Relaxed surfaces of RhVO4 (Cmcm)

Miller indices refer to the conventional cell with roughly a = 5.6 Å, b = 8.4 Å, c = 6.2 Å. A slab's termination, or an adsorbate's site, needn't be the most stable one. Unless it was free, the lattice is the bulk crystal's, which may come from another functional.

A (011) slab with H added as an adsorbate (1 H, 24 O, 6 Rh and 6 V atoms), relaxed in r2SCAN with the first 19 atoms held:
37
Lattice="5.555 0 0 0 10.4124 0 0 0 21.8213" pbc="T T F"
O 0 1.549 6.047
O 0 6.597 6.044
O 1.401 9.123 6.137
O 4.154 9.123 6.137
V 0 8.262 6.646
Rh 0 5.044 7.177
Rh 2.778 10.019 7.182
V 0 1.631 7.634
O 0 3.261 8.088
O 1.495 0.779 8.264
O 4.06 0.779 8.264
O 0 8.151 8.315
O 1.312 5.665 8.523
O 4.243 5.665 8.523
O 2.778 8.69 8.529
O 2.778 3.203 8.661
V 2.778 4.784 9.125
Rh 2.778 1.511 9.661
Rh 0 6.717 9.661
V 2.774 8.633 10.192
O 2.784 10.223 10.681
O 2.77 4.754 10.805
O 1.322 7.749 10.797
O 4.227 7.749 10.783
O 4.068 2.277 11.038
O 5.536 5.279 11.031
O 1.507 2.272 11.065
O 0.014 10.245 11.2
V 0.011 1.45 11.68
Rh 2.823 3.383 12.133
Rh 5.546 8.537 12.132
V 5.49 5.278 12.686
O 4.135 4.389 13.224
O 5.44 6.868 13.229
O 5.55 1.534 13.277
O 1.51 4.434 13.315
H 2.107 4.966 13.862

A (011) slab with H added as an adsorbate (1 H, 24 O, 6 Rh and 6 V atoms), relaxed in r2SCAN with the first 19 atoms held:
37
Lattice="5.555 0 0 0 10.4124 0 0 0 21.8213" pbc="T T F"
O 0 1.549 6.047
O 0 6.597 6.044
O 1.401 9.123 6.137
O 4.154 9.123 6.137
V 0 8.262 6.646
Rh 0 5.044 7.177
Rh 2.778 10.019 7.182
V 0 1.631 7.634
O 0 3.261 8.088
O 1.495 0.779 8.264
O 4.06 0.779 8.264
O 0 8.151 8.315
O 1.312 5.665 8.523
O 4.243 5.665 8.523
O 2.778 8.69 8.529
O 2.778 3.203 8.661
V 2.778 4.784 9.125
Rh 2.778 1.511 9.661
Rh 0 6.717 9.661
V 2.778 8.612 10.189
O 0 10.319 10.51
O 2.778 10.205 10.671
O 2.778 4.752 10.794
O 1.3 7.762 10.785
O 4.255 7.762 10.785
O 0 5.326 11.056
O 1.474 2.203 11.159
O 4.081 2.203 11.159
V 0 1.243 11.519
Rh 0 8.906 11.878
Rh 2.778 3.43 12.193
V 0 5.282 12.694
O 0 0.356 12.965
O 1.372 4.406 13.202
O 4.183 4.406 13.202
O 0 7.152 13.198
H 0 7.372 14.134

A (011) slab with CH3 added as an adsorbate (1 C, 3 H, 24 O, 6 Rh and 6 V atoms), relaxed in r2SCAN with the first 19 atoms held:
40
Lattice="5.555 0 0 0 10.4124 0 0 0 21.8213" pbc="T T F"
O 0 1.549 6.047
O 0 6.597 6.044
O 1.401 9.123 6.137
O 4.154 9.123 6.137
V 0 8.262 6.646
Rh 0 5.044 7.177
Rh 2.778 10.019 7.182
V 0 1.631 7.634
O 0 3.261 8.088
O 1.495 0.779 8.264
O 4.06 0.779 8.264
O 0 8.151 8.315
O 1.312 5.665 8.523
O 4.243 5.665 8.523
O 2.778 8.69 8.529
O 2.778 3.203 8.661
V 2.778 4.784 9.125
Rh 2.778 1.511 9.661
Rh 0 6.717 9.661
V 2.761 8.621 10.197
O 1.372 7.719 10.735
O 2.692 10.217 10.659
O 2.77 4.741 10.792
O 4.261 7.741 10.801
O 5.543 5.261 10.982
O 1.488 2.228 11.053
O 4.041 2.241 11.072
O 5.448 10.177 11.349
V 5.54 1.414 11.724
Rh 2.759 3.411 12.141
Rh 5.34 8.444 12.257
V 5.539 5.158 12.651
H 3.328 9.851 13.086
O 1.395 4.302 13.178
O 4.126 4.288 13.175
O 5.515 6.777 13.244
O 0.001 1.566 13.303
C 3.856 8.988 13.489
H 3.199 8.137 13.661
H 4.387 9.255 14.408

A (011) slab with CH3 added as an adsorbate (1 C, 3 H, 24 O, 6 Rh and 6 V atoms), relaxed in r2SCAN with the first 19 atoms held:
40
Lattice="5.555 0 0 0 10.4124 0 0 0 21.8213" pbc="T T F"
O 0 1.549 6.047
O 0 6.597 6.044
O 1.401 9.123 6.137
O 4.154 9.123 6.137
V 0 8.262 6.646
Rh 0 5.044 7.177
Rh 2.778 10.019 7.182
V 0 1.631 7.634
O 0 3.261 8.088
O 1.495 0.779 8.264
O 4.06 0.779 8.264
O 0 8.151 8.315
O 1.312 5.665 8.523
O 4.243 5.665 8.523
O 2.778 8.69 8.529
O 2.778 3.203 8.661
V 2.778 4.784 9.125
Rh 2.778 1.511 9.661
Rh 0 6.717 9.661
V 2.773 8.633 10.193
O 2.784 10.222 10.681
O 2.753 4.755 10.806
O 4.226 7.747 10.784
O 1.319 7.751 10.798
O 4.075 2.271 11.041
O 5.538 5.266 11.006
O 1.507 2.257 11.071
O 0.012 10.238 11.232
V 0.012 1.444 11.697
Rh 2.823 3.367 12.136
Rh 5.539 8.506 12.141
V 5.48 5.268 12.659
O 4.158 4.355 13.211
O 0.002 1.536 13.3
O 1.449 4.385 13.284
O 5.421 6.857 13.252
C 1.503 4.085 14.683
H 1.084 3.092 14.855
H 2.542 4.144 15.006
H 0.919 4.827 15.232

A (112) slab with H added as an adsorbate (1 H, 24 O, 6 Rh and 6 V atoms), relaxed in r2SCAN with the first 24 atoms held:
37
Lattice="5.0199 0 0 -1.1274 11.1412 0 0 0 23.284" pbc="T T F"
O -1.045 10.492 5.971
O 2.912 0.494 7.149
O 3.588 3.177 7.312
O -0.502 5.837 7.318
V 3.394 10.957 7.378
Rh 2.05 2.031 7.871
Rh 3.914 7.567 7.921
O 0.439 1.005 8.176
V 4.432 4.33 8.187
O 3.39 9.453 8.448
O 2.152 6.992 8.482
O 1.077 3.733 8.569
O 3.583 4.616 9.596
O -0.275 7.721 9.715
O 2.497 2.007 9.779
V 1.428 7.195 9.994
O 0.518 10.435 10.012
Rh 1.946 3.844 10.392
Rh 3.892 9.414 10.392
V 2.464 0.492 10.79
O 2.247 8.393 10.773
O 1.395 5.68 11.005
O 3.04 11.107 11.069
O 0.31 3.071 11.188
O 2.823 3.923 12.238
O 1.786 0.671 12.33
O -0.632 9.338 12.374
V 4.515 3.356 12.606
O 3.549 6.639 12.573
Rh -0.013 0.129 12.877
Rh 1.914 5.573 12.922
V -0.711 7.885 13.387
O 4.426 1.863 13.468
O 0.376 4.487 13.513
O 1.021 7.241 13.741
H 1.718 7.757 14.201
O 3.442 8.261 14.695

A (112) slab (24 O, 6 Rh and 6 V atoms), relaxed in r2SCAN with the first 24 atoms held:
36
Lattice="5.0199 0 0 -1.1274 11.1412 0 0 0 23.284" pbc="T T F"
O -1.045 10.492 5.971
O 2.912 0.494 7.149
O 3.588 3.177 7.312
O -0.502 5.837 7.318
V 3.394 10.957 7.378
Rh 2.05 2.031 7.871
Rh 3.914 7.567 7.921
O 0.439 1.005 8.176
V 4.432 4.33 8.187
O 3.39 9.453 8.448
O 2.152 6.992 8.482
O 1.077 3.733 8.569
O 3.583 4.616 9.596
O -0.275 7.721 9.715
O 2.497 2.007 9.779
V 1.428 7.195 9.994
O 0.518 10.435 10.012
Rh 1.946 3.844 10.392
Rh 3.892 9.414 10.392
V 2.464 0.492 10.79
O 2.247 8.393 10.773
O 1.395 5.68 11.005
O 3.04 11.107 11.069
O 0.31 3.071 11.188
O 2.817 3.954 12.214
O 1.74 0.694 12.303
O -0.624 9.376 12.336
V 4.481 3.357 12.598
O 3.453 6.681 12.604
Rh 4.998 0.12 12.863
Rh 1.844 5.654 12.913
V -0.628 7.869 13.404
O 4.394 1.85 13.466
O 0.305 4.509 13.474
O 0.982 7.193 13.631
O 3.81 8.328 14.813

A (112) slab with CH3 added as an adsorbate (1 C, 3 H, 24 O, 6 Rh and 6 V atoms), relaxed in r2SCAN with the first 24 atoms held:
40
Lattice="5.0199 0 0 -1.1274 11.1412 0 0 0 23.284" pbc="T T F"
O -1.045 10.492 5.971
O 2.912 0.494 7.149
O 3.588 3.177 7.312
O -0.502 5.837 7.318
V 3.394 10.957 7.378
Rh 2.05 2.031 7.871
Rh 3.914 7.567 7.921
O 0.439 1.005 8.176
V 4.432 4.33 8.187
O 3.39 9.453 8.448
O 2.152 6.992 8.482
O 1.077 3.733 8.569
O 3.583 4.616 9.596
O -0.275 7.721 9.715
O 2.497 2.007 9.779
V 1.428 7.195 9.994
O 0.518 10.435 10.012
Rh 1.946 3.844 10.392
Rh 3.892 9.414 10.392
V 2.464 0.492 10.79
O 2.247 8.393 10.773
O 1.395 5.68 11.005
O 3.04 11.107 11.069
O 0.31 3.071 11.188
O 2.828 3.92 12.247
O 1.8 0.676 12.337
O -0.629 9.334 12.377
V 4.514 3.362 12.604
O 3.526 6.684 12.625
Rh 0 0.139 12.876
Rh 1.892 5.603 12.904
V -0.579 7.857 13.361
O 4.441 1.872 13.477
O 0.361 4.515 13.508
O 0.999 7.27 13.475
O 3.901 8.219 15.002
H 0.586 7.899 16.131
C -0.482 8.096 16.255
H 4.083 7.276 16.816
H -0.616 9.025 16.814
